Relaxed structures: F-43m GaN(110) on Pca21 Bi2MoO6(100)

6 cells of GaN(110) on 1 of Bi2MoO6(100), with [1-1-2] along [001]; the film is strained by +3.9% and −0.6% in the plane and −0.4% along its normal. The learned potential PET-MAD placed the film on the substrate, for up to three pairs of terminations. DFT then relaxed up to 6 Å on each side of the interface, with the rest of the substrate held and the rest of the film rigid, and the same atoms of each slab alone.

The interface (28 Bi, 72 Ga, 14 Mo, 72 N and 84 O atoms), relaxed in r2SCAN+rVV10:
270
Lattice="5.4732 0 0 0 16.1837 0 0 0 51.2" pbc="T T F"
O 1.624 3.781 6.695
O 3.43 8.178 6.802
O 3.705 16.052 6.893
O 3.981 12.137 7.074
O 3.804 5.355 7.404
O 0.824 13.597 7.376
Bi 5.026 7.144 7.534
Bi 5.065 1.064 7.938
Mo 2.658 4.096 8.006
O 0.509 10.443 7.962
Mo 5.419 12.181 8.026
Bi 2.826 14.689 8.224
Bi 2.803 9.565 8.309
O 3.338 2.436 8.403
O 1.557 4.737 9.241
O 1.487 16.095 9.226
O 1.954 12.257 9.335
O 4.358 8.046 9.355
O 1.628 8.136 9.447
O 4.222 16.116 9.544
O 4.722 12.564 9.654
O 4.208 4.489 9.892
O 0.53 2.418 10.261
O 3.418 10.359 10.547
Bi 2.562 1.271 10.622
Bi 0.109 9.263 10.759
Mo 2.841 12.104 10.834
Mo 0.1 4.115 10.891
Bi 2.722 6.794 10.889
Bi 5.439 14.885 11.004
O 3.192 13.905 11.212
O 0.62 5.869 11.306
O 2.038 3.732 11.976
O 1.507 11.815 11.96
O 1.528 0.029 12.118
O 4.361 8.111 12.141
O 1.613 8.12 12.247
O 4.282 0.02 12.258
O 4.769 3.781 12.447
O 4.203 11.854 12.543
O 0.512 13.889 13.204
O 3.339 5.826 13.274
Mo 2.839 4.055 13.529
Bi 0.076 6.828 13.481
Bi 2.755 14.916 13.463
Mo 0.102 12.129 13.624
Bi 0.018 1.268 13.69
Bi 2.813 9.356 13.672
O 3.249 2.294 13.948
O 0.602 10.358 13.879
O 1.467 4.33 14.609
O 2.032 12.403 14.706
O 4.35 8.064 14.906
O 1.545 16.163 14.894
O 1.613 8.064 14.984
O 4.282 16.163 14.995
O 4.769 12.403 15.184
O 4.203 4.33 15.281
O 0.512 2.294 15.942
O 3.339 10.358 16.011
Bi 2.755 1.268 16.2
Bi 0.076 9.356 16.218
Mo 2.839 12.129 16.266
Mo 0.102 4.055 16.361
Bi 2.813 6.828 16.409
Bi 0.018 14.916 16.427
O 0.602 5.826 16.616
O 3.249 13.889 16.686
O 1.467 11.854 17.346
O 2.032 3.781 17.443
O 1.545 0.02 17.631
O 4.35 8.12 17.643
O 4.282 0.02 17.733
O 1.613 8.12 17.721
O 4.769 3.781 17.921
O 4.203 11.854 18.018
O 3.339 5.826 18.748
O 0.512 13.889 18.679
Bi 2.755 14.916 18.937
Mo 2.839 4.055 19.003
Bi 0.076 6.828 18.956
Bi 2.813 9.356 19.146
Mo 0.102 12.129 19.098
Bi 0.018 1.268 19.164
O 3.249 2.294 19.423
O 0.602 10.358 19.353
O 1.467 4.33 20.084
O 2.032 12.403 20.18
O 1.605 -0.001 20.352
O 1.621 8.047 20.449
O 4.342 8.05 20.38
O 4.398 0.031 20.581
O 4.769 12.377 20.649
O 4.239 4.397 20.727
O 0.749 2.286 21.415
Bi 2.706 1.306 21.712
Bi 0.065 9.315 21.683
O 3.264 10.496 21.719
Mo 2.864 12.315 21.733
Mo 0.024 3.943 21.904
Bi 2.821 6.781 21.934
O 3.292 14.105 21.872
Bi 0.06 14.937 21.9
O 0.771 5.474 22.435
O 1.649 12.306 23.023
O 1.508 8.113 23.082
O 4.184 8.191 23.064
O 1.608 16.136 23.095
O 4.572 3.326 23.207
O 4.427 12.386 23.349
O 4.565 15.808 23.72
O 1.873 3.23 24.012
Bi 2.755 9.563 24.146
O 3.334 5.622 24.17
O 0.532 10.235 24.272
Bi 2.84 14.676 24.425
Mo 5.426 11.897 24.703
Bi 0.391 1.106 24.892
Bi 0.196 7.354 25.001
Mo 2.622 4.352 25.139
O 0.649 13.459 25.352
O 0.924 5.376 25.53
O 2.201 0.169 25.611
O 2.152 8.167 25.628
O 3.939 3.352 25.844
O 4.113 11.418 25.794
N 4.888 0.646 27.039
N 1.242 3.215 27.147
N 4.838 8.511 27.054
N 1.206 11.29 27.064
N 3.075 14.087 27.051
N 3.018 5.777 27.178
Ga 3.065 7.705 27.206
Ga 1.381 13.204 27.19
Ga 3.133 16.011 27.229
Ga 4.909 2.603 27.302
Ga 4.986 10.45 27.293
Ga 1.232 5.112 27.404
Ga 2.146 10.574 28.6
Ga 4.001 13.299 28.573
N 0.337 14.023 28.62
Ga 0.345 16.015 28.603
N 2.152 0.538 28.716
Ga 2.141 2.504 28.692
Ga 3.925 5.181 28.738
Ga 0.303 7.892 28.686
N 2.127 8.573 28.682
N 3.958 11.285 28.692
N 3.944 3.219 28.81
N 0.249 5.928 28.786
N 4.896 0.494 30.235
N 1.236 11.294 30.232
Ga 1.241 13.296 30.235
N 3.076 13.981 30.218
Ga 4.888 2.484 30.326
N 1.225 3.209 30.295
Ga 1.218 5.198 30.339
N 3.027 5.914 30.313
Ga 3.038 7.905 30.285
N 4.864 8.612 30.263
Ga 4.878 10.611 30.286
Ga 3.068 15.974 30.273
N 2.149 0.501 31.845
Ga 0.311 7.909 31.846
Ga 2.136 10.608 31.83
Ga 3.966 13.296 31.825
N 0.326 13.989 31.827
Ga 0.323 15.981 31.832
Ga 2.146 2.496 31.856
N 3.962 3.206 31.873
Ga 3.959 5.199 31.863
N 0.298 5.916 31.877
N 2.133 8.612 31.853
N 3.963 11.304 31.853
N 4.88 0.508 33.425
Ga 4.879 2.505 33.425
N 1.231 3.205 33.425
Ga 1.23 5.202 33.425
N 3.055 5.902 33.425
Ga 3.055 7.899 33.425
N 4.88 8.6 33.425
Ga 4.879 10.597 33.425
N 1.231 11.297 33.425
Ga 1.23 13.294 33.425
N 3.055 13.994 33.425
Ga 3.055 15.991 33.425
N 2.143 0.508 35.008
Ga 2.143 2.505 35.008
N 3.967 3.205 35.008
Ga 3.967 5.202 35.008
N 0.319 5.902 35.008
Ga 0.318 7.899 35.008
N 2.143 8.6 35.008
Ga 2.143 10.597 35.008
N 3.967 11.297 35.008
Ga 3.967 13.294 35.008
N 0.319 13.994 35.008
Ga 0.318 15.991 35.008
N 4.88 0.508 36.59
Ga 4.879 2.505 36.59
N 1.231 3.205 36.59
Ga 1.23 5.202 36.59
N 3.055 5.902 36.59
Ga 3.055 7.899 36.59
N 4.88 8.6 36.59
Ga 4.879 10.597 36.59
N 1.231 11.297 36.59
Ga 1.23 13.294 36.59
N 3.055 13.994 36.59
Ga 3.055 15.991 36.59
N 2.143 0.508 38.173
Ga 2.143 2.505 38.173
N 3.967 3.205 38.173
Ga 3.967 5.202 38.173
N 0.319 5.902 38.173
Ga 0.318 7.899 38.173
N 2.143 8.6 38.173
Ga 2.143 10.597 38.173
N 3.967 11.297 38.173
Ga 3.967 13.294 38.173
N 0.319 13.994 38.173
Ga 0.318 15.991 38.173
N 4.88 0.508 39.756
Ga 4.879 2.505 39.756
N 1.231 3.205 39.756
Ga 1.23 5.202 39.756
N 3.055 5.902 39.756
Ga 3.055 7.899 39.756
N 4.88 8.6 39.756
Ga 4.879 10.597 39.756
N 1.231 11.297 39.756
Ga 1.23 13.294 39.756
N 3.055 13.994 39.756
Ga 3.055 15.991 39.756
N 2.15 0.501 41.338
Ga 2.15 2.498 41.312
N 3.975 3.199 41.338
Ga 3.974 5.195 41.312
N 0.326 5.896 41.338
Ga 0.326 7.892 41.312
N 2.15 8.593 41.338
Ga 2.15 10.59 41.312
N 3.975 11.29 41.338
Ga 3.974 13.287 41.312
N 0.326 13.988 41.338
Ga 0.326 15.984 41.312
N 4.871 0.511 42.923
N 1.222 3.208 42.923
N 3.046 5.906 42.923
N 4.871 8.603 42.923
N 1.222 11.3 42.923
N 3.046 13.998 42.923
Ga 4.895 2.491 42.959
Ga 1.246 5.188 42.959
Ga 3.07 7.885 42.959
Ga 4.895 10.582 42.959
Ga 1.246 13.28 42.959
Ga 3.07 15.977 42.959
Ga 2.319 2.356 44.265
Ga 4.144 5.053 44.265
Ga 0.495 7.75 44.265
Ga 2.319 10.448 44.265
Ga 4.144 13.145 44.265
Ga 0.495 15.842 44.265
N 2.117 0.523 44.482
N 3.941 3.221 44.482
N 0.292 5.918 44.482
N 2.117 8.615 44.482
N 3.941 11.312 44.482
N 0.292 14.01 44.482

The strained slab of F-43m GaN(110) alone (72 Ga and 72 N atoms), relaxed in r2SCAN+rVV10:
144
Lattice="5.4732 0 0 0 16.1837 0 0 0 30.72" pbc="T T F"
N 4.866 0.522 6.678
N 1.217 3.219 6.678
N 3.042 5.917 6.678
N 4.866 8.614 6.678
N 1.217 11.311 6.678
N 3.042 14.008 6.678
Ga 5.065 2.357 6.891
Ga 1.416 5.055 6.891
Ga 3.24 7.752 6.891
Ga 5.065 10.449 6.891
Ga 1.416 13.146 6.89
Ga 3.24 15.844 6.89
N 2.142 0.513 8.239
Ga 2.165 2.49 8.205
N 3.966 3.21 8.239
Ga 3.99 5.188 8.205
N 0.317 5.907 8.239
Ga 0.341 7.885 8.205
N 2.141 8.605 8.239
Ga 2.165 10.582 8.205
N 3.966 11.302 8.239
Ga 3.99 13.28 8.205
N 0.317 13.999 8.239
Ga 0.341 15.977 8.205
N 4.894 0.501 9.828
Ga 4.894 2.497 9.847
N 1.245 3.199 9.828
Ga 1.245 5.194 9.847
N 3.07 5.896 9.828
Ga 3.069 7.891 9.847
N 4.894 8.593 9.828
Ga 4.894 10.588 9.847
N 1.245 11.291 9.828
Ga 1.245 13.286 9.846
N 3.07 13.988 9.828
Ga 3.07 15.983 9.847
N 2.151 0.508 11.409
Ga 2.152 2.502 11.402
N 3.976 3.205 11.409
Ga 3.976 5.2 11.402
N 0.327 5.903 11.409
Ga 0.327 7.897 11.402
N 2.151 8.6 11.409
Ga 2.152 10.594 11.402
N 3.976 11.298 11.409
Ga 3.976 13.292 11.402
N 0.327 13.995 11.409
Ga 0.328 15.989 11.402
N 4.891 0.506 12.984
Ga 4.891 2.503 12.984
N 1.243 3.203 12.984
Ga 1.242 5.2 12.984
N 3.067 5.9 12.984
Ga 3.067 7.897 12.984
N 4.891 8.598 12.984
Ga 4.891 10.595 12.984
N 1.243 11.295 12.984
Ga 1.242 13.292 12.984
N 3.067 13.992 12.984
Ga 3.067 15.989 12.984
N 2.155 0.506 14.566
Ga 2.155 2.503 14.566
N 3.979 3.203 14.566
Ga 3.979 5.2 14.566
N 0.33 5.9 14.566
Ga 0.33 7.897 14.566
N 2.155 8.598 14.566
Ga 2.155 10.595 14.566
N 3.979 11.295 14.566
Ga 3.979 13.292 14.566
N 0.33 13.992 14.566
Ga 0.33 15.989 14.566
N 4.891 0.506 16.149
Ga 4.891 2.503 16.149
N 1.243 3.203 16.149
Ga 1.242 5.2 16.149
N 3.067 5.9 16.149
Ga 3.067 7.897 16.149
N 4.891 8.598 16.149
Ga 4.891 10.595 16.149
N 1.243 11.295 16.149
Ga 1.242 13.292 16.149
N 3.067 13.992 16.149
Ga 3.067 15.989 16.149
N 2.155 0.506 17.732
Ga 2.155 2.503 17.732
N 3.979 3.203 17.732
Ga 3.979 5.2 17.732
N 0.33 5.9 17.732
Ga 0.33 7.897 17.732
N 2.155 8.598 17.732
Ga 2.155 10.595 17.732
N 3.979 11.295 17.732
Ga 3.979 13.292 17.732
N 0.33 13.992 17.732
Ga 0.33 15.989 17.732
N 4.891 0.506 19.315
Ga 4.891 2.503 19.315
N 1.243 3.203 19.315
Ga 1.242 5.2 19.315
N 3.067 5.9 19.315
Ga 3.067 7.897 19.315
N 4.891 8.598 19.315
Ga 4.891 10.595 19.315
N 1.243 11.295 19.315
Ga 1.242 13.292 19.315
N 3.067 13.992 19.315
Ga 3.067 15.989 19.315
N 2.162 0.499 20.897
Ga 2.162 2.496 20.87
N 3.987 3.196 20.897
Ga 3.986 5.193 20.87
N 0.338 5.894 20.897
Ga 0.338 7.89 20.87
N 2.162 8.591 20.897
Ga 2.162 10.588 20.87
N 3.987 11.288 20.897
Ga 3.986 13.285 20.87
N 0.338 13.986 20.897
Ga 0.338 15.982 20.87
N 4.883 0.509 22.481
Ga 4.907 2.489 22.518
N 1.234 3.207 22.481
Ga 1.258 5.186 22.518
N 3.058 5.904 22.481
Ga 3.082 7.883 22.518
N 4.883 8.601 22.481
Ga 4.907 10.581 22.518
N 1.234 11.298 22.481
Ga 1.258 13.278 22.518
N 3.058 13.996 22.481
Ga 3.082 15.975 22.518
Ga 2.331 2.354 23.824
Ga 4.155 5.051 23.824
Ga 0.507 7.748 23.824
Ga 2.331 10.446 23.824
Ga 4.155 13.143 23.824
Ga 0.507 15.84 23.824
N 2.129 0.521 24.041
N 3.953 3.219 24.041
N 0.304 5.916 24.041
N 2.129 8.613 24.041
N 3.953 11.31 24.041
N 0.304 14.008 24.041

The interface (28 Bi, 72 Ga, 14 Mo, 72 N and 84 O atoms), relaxed in r2SCAN+rVV10:
270
Lattice="5.4732 0 0 0 16.1837 0 0 0 51.2" pbc="T T F"
O 1.388 3.936 6.71
O 3.586 8.004 6.792
O 0.902 16.088 6.823
O 0.733 13.334 7.127
O 3.848 11.896 7.173
O 3.807 5.182 7.405
Bi 5.079 6.893 7.619
Bi 2.241 14.816 7.69
Mo 2.512 4.048 7.99
Mo 5.298 12.094 8.077
Bi 0.128 1.257 8.281
O 2.944 2.339 8.327
Bi 2.868 9.384 8.285
O 0.443 10.417 8.253
O 1.526 4.748 9.31
O 1.915 12.646 9.328
O 4.346 7.994 9.371
O 1.549 16.076 9.392
O 4.31 16.15 9.447
O 1.623 8.059 9.491
O 4.697 12.695 9.653
O 4.221 4.329 9.868
O 0.606 2.365 10.369
O 3.387 10.49 10.364
Bi 2.805 1.182 10.709
Bi 0.122 9.237 10.748
Mo 2.813 12.214 10.778
Mo 0.114 4.093 10.906
Bi 2.712 6.739 10.947
Bi 5.445 14.879 10.977
O 0.562 5.871 11.323
O 3.238 13.934 11.32
O 1.498 11.825 11.895
O 2.051 3.772 11.984
O 1.563 0.031 12.147
O 4.346 8.113 12.15
O 4.282 0.02 12.269
O 1.613 8.12 12.258
O 4.769 3.781 12.457
O 4.203 11.854 12.554
O 0.512 13.889 13.215
O 3.339 5.826 13.285
Mo 2.839 4.055 13.54
Bi 0.076 6.828 13.492
Bi 2.755 14.916 13.474
Mo 0.102 12.129 13.635
Bi 0.018 1.268 13.701
Bi 2.813 9.356 13.682
O 0.602 10.358 13.89
O 3.249 2.294 13.959
O 1.467 4.33 14.62
O 2.032 12.403 14.717
O 4.35 8.064 14.916
O 1.545 16.163 14.905
O 1.613 8.064 14.995
O 4.282 16.163 15.007
O 4.769 12.403 15.195
O 4.203 4.33 15.291
O 0.512 2.294 15.953
O 3.339 10.358 16.022
Bi 2.755 1.268 16.211
Bi 0.076 9.356 16.229
Mo 2.839 12.129 16.277
Mo 0.102 4.055 16.372
Bi 2.813 6.828 16.42
Bi 0.018 14.916 16.438
O 0.602 5.826 16.627
O 3.249 13.889 16.696
O 1.467 11.854 17.357
O 2.032 3.781 17.454
O 1.545 0.02 17.642
O 4.282 0.02 17.744
O 1.613 8.12 17.732
O 4.35 8.12 17.654
O 4.769 3.781 17.932
O 4.203 11.854 18.029
O 0.512 13.889 18.69
O 3.339 5.826 18.759
Bi 2.755 14.916 18.948
Mo 2.839 4.055 19.014
Bi 0.076 6.828 18.966
Mo 0.102 12.129 19.109
Bi 0.018 1.268 19.175
Bi 2.813 9.356 19.157
O 3.249 2.294 19.433
O 0.602 10.358 19.364
O 1.467 4.33 20.095
O 2.032 12.403 20.191
O 4.369 8.066 20.395
O 1.531 16.145 20.382
O 1.682 8.113 20.523
O 4.287 16.114 20.452
O 4.768 12.424 20.644
O 4.151 4.372 20.774
O 3.471 10.33 21.536
O 0.518 2.49 21.644
Bi 2.809 1.142 21.719
Mo 0.095 4.287 21.788
O 0.578 6.03 21.803
Bi 5.455 9.339 21.796
Mo 2.782 12.056 21.766
Bi 2.856 6.888 21.875
Bi 5.414 14.824 21.98
O 3.318 13.638 22.428
O 1.403 11.617 22.706
O 1.447 0.031 23.089
O 4.284 0.063 23.102
O 2.15 4.392 23.055
O 4.35 8.015 23.229
O 4.847 4.263 23.453
O 1.725 7.841 23.496
Bi 0.063 1.59 23.997
O 4.21 11.364 24.053
O 0.328 13.721 24.228
O 3.394 2.208 24.279
Mo 2.993 3.958 24.534
Bi 0.135 6.768 24.556
Bi 2.373 9.407 24.975
Mo 5.07 12.357 25.171
Bi 1.911 15.206 25.159
O 3.469 5.57 25.405
O 1.619 3.54 25.539
O 1.326 11.478 25.464
O 0.371 8.673 25.594
O 0.236 0.285 25.685
O 3.827 13.407 25.969
N 4.689 2.95 27.049
N 3.091 8.41 26.967
N 3.035 0.11 27.136
N 1.058 5.782 27.085
Ga 2.852 6.394 27.096
Ga 4.893 9.22 27.132
N 4.897 11.186 27.133
Ga 4.734 1.021 27.168
Ga 0.873 3.853 27.243
N 1.308 13.822 27.206
Ga 1.25 11.901 27.325
Ga 3.131 14.409 27.492
Ga 2.065 0.988 28.606
N 1.996 2.995 28.633
Ga 3.813 3.677 28.595
N 3.858 5.708 28.62
Ga 0.205 6.442 28.647
Ga 2.14 9.07 28.633
N 0.256 0.303 28.705
N 0.297 8.438 28.672
N 2.189 11.057 28.729
Ga 4.002 11.775 28.731
Ga 0.357 14.534 28.733
N 4.072 13.719 28.92
N 4.773 3.017 30.236
N 1.14 5.705 30.242
Ga 2.976 6.376 30.24
N 3.031 8.383 30.23
N 2.996 0.314 30.255
Ga 4.818 1.027 30.267
Ga 1.133 3.696 30.251
Ga 4.862 9.088 30.28
N 4.891 11.067 30.304
Ga 1.23 11.79 30.316
N 1.251 13.781 30.314
Ga 3.05 14.515 30.376
N 0.27 0.306 31.843
Ga 2.094 1.014 31.838
N 2.075 3.006 31.831
Ga 3.906 3.699 31.835
N 3.905 5.698 31.83
Ga 0.265 6.384 31.842
Ga 2.115 9.079 31.834
N 0.288 8.382 31.85
N 2.133 11.074 31.864
Ga 3.948 11.791 31.86
N 3.961 13.777 31.903
Ga 0.295 14.501 31.861
N 3.016 0.3 33.426
Ga 4.84 1 33.426
N 4.84 2.998 33.426
Ga 1.192 3.698 33.426
N 1.191 5.695 33.426
Ga 3.016 6.395 33.426
N 3.016 8.392 33.426
Ga 4.84 9.092 33.426
N 4.84 11.089 33.426
Ga 1.192 11.79 33.426
N 1.191 13.787 33.426
Ga 3.016 14.487 33.426
N 0.279 0.3 35.009
Ga 2.104 1 35.009
N 2.104 2.998 35.009
Ga 3.928 3.698 35.009
N 3.928 5.695 35.009
Ga 0.279 6.395 35.009
N 0.279 8.392 35.009
Ga 2.104 9.092 35.009
N 2.104 11.089 35.009
Ga 3.928 11.79 35.009
N 3.928 13.787 35.009
Ga 0.279 14.487 35.009
N 3.016 0.3 36.592
Ga 4.84 1 36.592
N 4.84 2.998 36.592
Ga 1.192 3.698 36.592
N 1.191 5.695 36.592
Ga 3.016 6.395 36.592
N 3.016 8.392 36.592
Ga 4.84 9.092 36.592
N 4.84 11.089 36.592
Ga 1.192 11.79 36.592
N 1.191 13.787 36.592
Ga 3.016 14.487 36.592
N 0.279 0.3 38.174
Ga 2.104 1 38.175
N 2.104 2.998 38.174
Ga 3.928 3.698 38.175
N 3.928 5.695 38.174
Ga 0.279 6.395 38.175
N 0.279 8.392 38.174
Ga 2.104 9.092 38.175
N 2.104 11.089 38.174
Ga 3.928 11.79 38.175
N 3.928 13.787 38.174
Ga 0.279 14.487 38.175
N 3.016 0.3 39.757
Ga 4.84 1 39.757
N 4.84 2.998 39.757
Ga 1.192 3.698 39.757
N 1.191 5.695 39.757
Ga 3.016 6.395 39.757
N 3.016 8.392 39.757
Ga 4.84 9.092 39.757
N 4.84 11.089 39.757
Ga 1.192 11.79 39.757
N 1.191 13.787 39.757
Ga 3.016 14.487 39.757
N 0.272 0.307 41.339
Ga 2.096 1.007 41.313
N 2.096 3.004 41.339
Ga 3.921 3.705 41.313
N 3.92 5.701 41.339
Ga 0.272 6.402 41.313
N 0.272 8.399 41.339
Ga 2.096 9.099 41.313
N 2.096 11.096 41.339
Ga 3.921 11.797 41.313
N 3.92 13.793 41.339
Ga 0.272 14.494 41.313
N 3.024 0.297 42.924
N 4.849 2.994 42.924
N 1.2 5.691 42.924
N 3.024 8.389 42.924
N 4.849 11.086 42.924
N 1.2 13.783 42.924
Ga 4.825 1.014 42.961
Ga 1.176 3.712 42.961
Ga 3 6.409 42.961
Ga 4.825 9.106 42.961
Ga 1.176 11.804 42.961
Ga 3 14.501 42.961
Ga 1.927 1.149 44.267
Ga 3.752 3.847 44.267
Ga 0.103 6.544 44.267
Ga 1.927 9.241 44.267
Ga 3.752 11.939 44.267
Ga 0.103 14.636 44.267
N 0.305 0.284 44.483
N 2.13 2.982 44.483
N 3.954 5.679 44.483
N 0.305 8.376 44.483
N 2.13 11.074 44.483
N 3.954 13.771 44.483

The interface (28 Bi, 72 Ga, 14 Mo, 72 N and 84 O atoms), relaxed in r2SCAN+rVV10:
270
Lattice="5.4732 0 0 0 16.1837 0 0 0 53.76" pbc="T T F"
O 0.641 2.631 7.346
O 3.973 4.407 7.392
Mo 5.419 3.985 8.245
Bi 2.608 1.427 8.282
O 0.845 5.534 8.438
Bi 2.945 6.802 8.477
O 1.353 0.148 9.352
O 2.049 3.17 9.492
O 3.936 0.397 9.618
O 1.659 8 9.629
O 4.317 8.051 9.553
O 4.774 3.413 9.835
O 4.006 11.87 10.001
O 0.697 13.583 10.144
O 3.322 5.587 10.211
Bi 2.605 14.966 10.614
Bi 0.158 6.933 10.831
Mo 5.433 12.153 10.937
Bi 5.423 1.206 10.968
Mo 2.899 3.902 10.95
Bi 2.876 9.364 10.952
O 0.657 10.473 11.095
O 3.328 2.275 11.582
O 1.552 4.372 11.957
O 2 12.529 12.107
O 1.579 16.036 12.178
O 1.621 8.087 12.322
O 4.366 8.083 12.262
O 4.278 16.048 12.323
O 4.766 12.605 12.537
O 4.264 4.445 12.56
O 0.501 2.339 13.275
O 3.389 10.415 13.258
Bi 2.804 1.132 13.568
Bi 0.058 9.381 13.581
Mo 2.824 12.169 13.598
Mo 0.102 4.055 13.726
Bi 2.813 6.828 13.774
Bi 0.018 14.916 13.793
O 0.602 5.826 13.981
O 3.249 13.889 14.051
O 1.467 11.854 14.712
O 2.032 3.781 14.809
O 1.545 0.02 14.997
O 4.35 8.12 15.008
O 4.282 0.02 15.098
O 1.613 8.12 15.087
O 4.769 3.781 15.286
O 4.203 11.854 15.383
O 0.512 13.889 16.044
O 3.339 5.826 16.114
Bi 0.076 6.828 16.321
Bi 2.755 14.916 16.302
Mo 2.839 4.055 16.368
Bi 0.018 1.268 16.53
Bi 2.813 9.356 16.511
Mo 0.102 12.129 16.464
O 0.602 10.358 16.718
O 3.249 2.294 16.788
O 1.467 4.33 17.449
O 2.032 12.403 17.546
O 4.35 8.064 17.745
O 1.545 16.163 17.734
O 1.613 8.064 17.824
O 4.282 16.163 17.835
O 4.769 12.403 18.023
O 4.203 4.33 18.12
O 0.512 2.294 18.781
O 3.339 10.358 18.851
Bi 2.755 1.268 19.04
Bi 0.076 9.356 19.058
Mo 2.839 12.129 19.106
Mo 0.102 4.055 19.201
Bi 2.813 6.828 19.248
Bi 0.018 14.916 19.267
O 0.602 5.826 19.455
O 3.249 13.889 19.525
O 1.467 11.854 20.186
O 2.032 3.781 20.283
O 1.545 0.02 20.471
O 4.35 8.12 20.482
O 4.282 0.02 20.572
O 1.613 8.12 20.561
O 4.769 3.781 20.761
O 4.203 11.854 20.857
O 0.512 13.889 21.518
O 3.339 5.826 21.588
Bi 2.694 14.803 21.738
Mo 2.832 4.061 21.839
Bi 0.083 6.869 21.808
Bi 2.818 9.374 21.951
Mo 0.08 12.145 21.967
Bi 5.447 1.055 22.141
O 0.662 10.421 22.222
O 3.19 2.319 22.358
O 1.451 4.416 22.891
O 1.968 12.601 23.132
O 4.396 8.18 23.208
O 1.582 16.053 23.177
O 1.654 8.132 23.303
O 4.709 12.437 23.469
O 4.295 4.379 23.552
O 4.343 15.938 23.686
O 0.562 2.277 24.212
Bi 2.585 1.177 24.515
Mo 0.17 4.051 24.612
Bi 0.219 9.416 24.607
O 3.272 10.453 24.562
Bi 3.038 7.017 24.743
Mo 2.634 12.112 24.727
O 0.613 5.786 25.11
Bi 5.436 14.54 25.108
O 2.228 3.788 25.395
O 3.478 13.488 25.496
O 1.195 11.953 25.707
O 1.33 0.104 25.91
O 4.502 8.157 25.889
O 1.72 8.222 26.004
O 4.758 3.621 26.134
Bi 5.145 1.091 26.89
O 3.382 5.8 26.944
Bi 0.445 6.946 27.049
Mo 2.846 3.984 27.068
O 4.677 15.22 27.128
O 2.873 2.181 27.585
O 1.255 4.42 27.776
Ga 3.853 14.437 28.708
N 0.284 9.791 28.804
N 3.95 12.53 28.78
N 0.33 1.703 28.918
N 2.172 15.278 28.854
Ga 2.138 0.948 28.975
N 3.888 4.345 28.975
Ga 3.645 6.257 28.959
N 2.014 7.191 28.962
Ga 0.095 11.674 28.975
Ga 0.167 3.627 29.104
Ga 1.958 9.068 29.107
Ga 3.026 11.867 30.324
Ga 1.207 14.523 30.305
N 4.762 7.083 30.368
Ga 4.824 9.092 30.372
N 3.046 9.849 30.432
N 1.198 12.505 30.356
N 4.849 15.176 30.358
Ga 4.823 0.925 30.465
N 3.034 1.705 30.511
Ga 2.97 3.646 30.532
N 1.167 4.401 30.548
Ga 1.105 6.39 30.487
Ga 3.929 14.486 31.948
Ga 2.09 0.953 32.048
N 0.271 1.691 32.026
Ga 3.88 6.396 32.025
N 2.064 7.111 32.031
Ga 2.095 9.118 32.034
N 0.268 9.791 31.985
Ga 0.279 11.813 31.977
N 3.922 12.493 31.984
N 2.092 15.167 32.001
Ga 0.243 3.674 32.098
N 3.906 4.409 32.059
Ga 4.823 0.975 33.6
N 3.005 1.701 33.606
Ga 2.991 3.685 33.62
N 1.179 4.408 33.623
Ga 1.166 6.399 33.608
N 4.818 7.105 33.578
Ga 4.833 9.107 33.577
N 3.01 9.804 33.593
Ga 3.014 11.81 33.565
N 1.179 12.482 33.577
Ga 1.183 14.482 33.57
N 4.824 15.177 33.575
Ga 2.088 1 35.169
N 0.264 1.7 35.169
Ga 0.264 3.697 35.169
N 3.912 4.398 35.169
Ga 3.913 6.395 35.169
N 2.088 7.095 35.169
Ga 2.088 9.092 35.169
N 0.264 9.792 35.169
Ga 0.264 11.789 35.169
N 3.912 12.49 35.169
Ga 3.913 14.487 35.169
N 2.088 15.187 35.169
Ga 4.825 1 36.752
N 3 1.7 36.752
Ga 3 3.697 36.752
N 1.176 4.398 36.752
Ga 1.176 6.395 36.752
N 4.825 7.095 36.752
Ga 4.825 9.092 36.752
N 3 9.792 36.752
Ga 3 11.789 36.752
N 1.176 12.49 36.752
Ga 1.176 14.487 36.752
N 4.825 15.187 36.752
Ga 2.088 1 38.334
N 0.264 1.7 38.334
Ga 0.264 3.697 38.334
N 3.912 4.398 38.334
Ga 3.913 6.395 38.334
N 2.088 7.095 38.334
Ga 2.088 9.092 38.334
N 0.264 9.792 38.334
Ga 0.264 11.789 38.334
N 3.912 12.49 38.334
Ga 3.913 14.487 38.334
N 2.088 15.187 38.334
Ga 4.825 1 39.917
N 3 1.7 39.917
Ga 3 3.697 39.917
N 1.176 4.398 39.917
Ga 1.176 6.395 39.917
N 4.825 7.095 39.917
Ga 4.825 9.092 39.917
N 3 9.792 39.917
Ga 3 11.789 39.917
N 1.176 12.49 39.917
Ga 1.176 14.487 39.917
N 4.825 15.187 39.917
Ga 2.088 1 41.5
N 0.264 1.7 41.5
Ga 0.264 3.697 41.5
N 3.912 4.398 41.5
Ga 3.913 6.395 41.5
N 2.088 7.095 41.5
Ga 2.088 9.092 41.5
N 0.264 9.792 41.5
Ga 0.264 11.789 41.5
N 3.912 12.49 41.5
Ga 3.913 14.487 41.5
N 2.088 15.187 41.5
Ga 4.817 0.993 43.056
N 2.993 1.694 43.082
Ga 2.993 3.691 43.056
N 1.168 4.391 43.082
Ga 1.169 6.388 43.056
N 4.817 7.089 43.082
Ga 4.817 9.085 43.056
N 2.993 9.786 43.082
Ga 2.993 11.783 43.056
N 1.168 12.483 43.082
Ga 1.169 14.48 43.056
N 4.817 15.181 43.082
Ga 2.073 0.986 44.703
N 0.272 1.704 44.667
Ga 0.248 3.683 44.703
N 3.921 4.401 44.667
Ga 3.897 6.381 44.703
N 2.097 7.099 44.667
Ga 2.073 9.078 44.703
N 0.272 9.796 44.667
Ga 0.248 11.775 44.703
N 3.921 12.493 44.667
Ga 3.897 14.473 44.703
N 2.097 15.191 44.667
Ga 4.648 0.851 46.009
Ga 2.824 3.549 46.009
Ga 1 6.246 46.009
Ga 4.648 8.943 46.009
Ga 2.824 11.64 46.009
Ga 1 14.338 46.009
N 3.026 1.716 46.226
N 1.202 4.413 46.226
N 4.851 7.111 46.226
N 3.026 9.808 46.226
N 1.202 12.505 46.226
N 4.851 15.203 46.226
